Relaxed surfaces of GdScCBr (R3m)

Miller indices refer to the conventional cell with roughly a = 3.6 Å, c = 20.5 Å. A slab's termination, or an adsorbate's site, needn't be the most stable one. Unless it was free, the lattice is the bulk crystal's, which may come from another functional.

A (0001) slab (2 Br, 2 C, 2 Gd and 2 Sc atoms, net moment 15.8 μB), relaxed in r2SCAN with the first 3 atoms held:
8
Lattice="3.5931 0 0 -1.7965 3.1117 0 0 0 26.876" pbc="T T F"
Br 0 0 12.265
Gd 0 2.074 14.611
C 1.797 1.037 15.998
Gd 0 0 7.606
C 0 2.074 9.111
Sc 1.797 1.037 10.079
Sc 0 0 17.194
Br 0 2.074 18.988

A (10-14) slab (4 Br, 4 C, 4 Gd and 4 Sc atoms, net moment 30.2 μB), relaxed in r2SCAN with the first 8 atoms held:
16
Lattice="3.5931 0 0 0 8.0521 0 0 0 23.9501" pbc="T T F"
Gd 1.797 6.326 10.377
C 0 8.05 10.551
Br 0 3.781 10.697
Sc 1.797 1.419 10.906
Gd 0 7.93 13.044
C 1.797 1.601 13.218
Br 1.797 5.385 13.363
Sc 0 3.023 13.573
Gd 0 4.946 7.599
Br 1.797 2.134 7.8
C 1.797 6.45 7.985
Sc 0 7.961 8.31
Gd 1.797 1.488 15.693
C 0 3.301 15.809
Sc 1.797 4.581 15.973
Br 0 7.02 16.389

A (01-12) slab (4 Br, 4 C, 4 Gd and 4 Sc atoms, net moment 30.7 μB), relaxed in r2SCAN with the first 6 atoms held:
16
Lattice="3.5931 0 0 0 7.2059 0 0 0 27.044" pbc="T T F"
Br 1.797 1.538 12.001
C 0 5.412 12.083
Sc 1.797 6.105 13.374
Gd 0 3.486 13.67
Br 0 0.642 14.981
C 1.797 4.516 15.063
Gd 0 5.765 7.756
Br 0 2.982 8.627
C 1.797 6.296 9.242
Gd 1.797 4.366 10.647
Sc 0 7.039 10.554
Sc 0 5.302 16.306
Gd 1.797 2.6 16.655
C 0 3.783 17.975
Br 1.797 6.956 18.09
Sc 1.797 4.472 19.033

A (2 0 -2 11) slab (9 Br, 9 C, 9 Gd and 9 Sc atoms, net moment 68.4 μB), relaxed in r2SCAN with the first 12 atoms held:
36
Lattice="3.5931 0 0 -1.7965 17.9072 0 0 0 25.5725" pbc="T T F"
Br 1.797 1.779 11.307
C 0 15.922 11.727
Gd 1.797 14.192 11.811
Sc 1.797 17.381 11.867
Br 0 11.723 12.507
C 0 7.96 12.926
Gd 1.797 6.23 13.011
Sc 1.797 9.419 13.066
Br 0 3.761 13.706
C -1.797 17.905 14.125
Gd 0 16.175 14.21
Sc 1.797 1.457 14.265
Br 0 7.422 7.654
Gd 1.797 2.369 8.274
C 0 3.866 8.37
Sc 1.797 5.503 8.407
Br 1.796 17.576 8.626
Gd 0 12.378 9.273
C 1.797 13.932 9.426
Sc 0 15.467 9.523
Br 1.796 9.767 10.039
C 1.797 5.992 10.59
Sc 0 7.482 10.615
Gd 0 4.249 10.728
Br 1.797 13.781 14.843
C 1.797 9.967 15.299
Sc 0 11.395 15.319
Gd 0 8.224 15.507
Br 1.796 5.738 16.35
C 1.797 2.052 16.431
Sc 0 3.351 16.404
Gd 0 0.254 16.585
C 0 12.083 17.47
Sc 1.797 13.365 17.504
Gd 1.797 10.268 17.73
Br 0 15.795 17.657

A (11-26) slab (7 Br, 7 C, 7 Gd and 7 Sc atoms, net moment 53.7 μB), relaxed in r2SCAN with the first 10 atoms held:
28
Lattice="6.2234 0 0 2.0745 7.7803 0 0 0 26.0997" pbc="T T F"
Br 1.037 0.318 11.407
C 2.074 4.459 11.538
Sc 4.149 5.377 12.016
Gd 3.112 2.399 12.49
Br 6.223 7.269 13.001
C 5.186 3.629 13.131
Sc 7.261 4.548 13.609
Gd 6.223 1.569 14.084
Br 3.112 6.439 14.594
C 2.074 2.8 14.725
Gd 6.414 5.311 7.738
Br 0.967 2.444 7.908
C 2.092 6.029 8.7
Sc 3.944 7.039 8.944
Gd 3.112 4.036 9.331
Br 4.098 1.228 9.717
C 5.205 5.362 9.863
Sc 7.273 6.25 10.573
Gd 6.2 3.233 10.85
Sc 4.17 3.752 15.187
Gd 3.13 0.713 15.634
Br 6.214 5.592 16.282
C 5.192 1.948 16.398
Sc 1.077 3.038 16.703
Gd 0.156 0.13 17.6
C 2.082 1.33 17.599
Br 3.029 4.747 18.074
Sc 3.905 2.183 18.227

A (10-17) slab (5 Br, 5 C, 5 Gd and 5 Sc atoms, net moment 38.3 μB), relaxed in r2SCAN with the first 8 atoms held:
20
Lattice="3.5931 0 0 -1.7965 10.0169 0 0 0 25.1529" pbc="T T F"
C 1.797 5.504 10.721
Sc 0 6.969 10.685
Gd 0 3.796 11.012
Br 1.797 1.429 11.997
Sc 1.797 9.225 12.829
C 0 7.759 12.865
Gd 1.797 6.052 13.155
Br 0 3.684 14.141
Br 0 6.616 7.651
Sc 1.797 4.793 8.595
C 0 3.151 8.732
Gd 1.797 1.643 8.822
Br 1.797 9.173 9.786
Sc 1.797 1.424 14.86
C 0 0.001 14.989
Gd 0 8.311 15.386
Br 1.796 5.96 16.52
Sc 0 3.604 16.816
C 1.797 2.317 16.931
Gd 0 0.552 17.378

A (11-29) slab (8 Br, 8 C, 8 Gd and 8 Sc atoms, net moment 59.9 μB), relaxed in r2SCAN with the first 12 atoms held:
32
Lattice="6.2234 0 0 -1.0372 8.7562 0 0 0 26.8504" pbc="T T F"
C 2.074 1.013 11.424
Br 3.112 4.616 11.958
Gd 2.074 7.57 11.986
Sc 4.149 1.829 12.061
C 4.149 8.664 12.839
Br 0 3.51 13.374
Gd 5.186 6.464 13.402
Sc 1.037 0.723 13.477
C 1.037 7.558 14.255
Br 3.112 2.404 14.789
Gd 2.074 5.359 14.817
Sc 3.112 8.374 14.893
Br -0.128 8.7 7.442
Gd 0.177 2.685 7.85
C 2.08 3.099 8.959
Br 3.104 6.952 9.03
Gd 3.114 1.031 9.158
Sc 3.891 4.105 9.352
C 5.2 2.252 9.95
Br -0.033 5.859 10.543
Gd 5.156 8.703 10.498
Sc 1.04 2.968 10.827
C 4.148 6.441 15.614
Gd 5.207 4.203 16.183
Br 0.01 1.23 16.257
Sc 0.009 7.318 16.307
C 1.059 5.275 17.127
Sc 3.169 6.337 17.629
Br 3.043 0.096 17.807
Gd 2.225 3.317 18.057
C 4.157 4.502 18.217
Sc -0.248 5.314 18.951
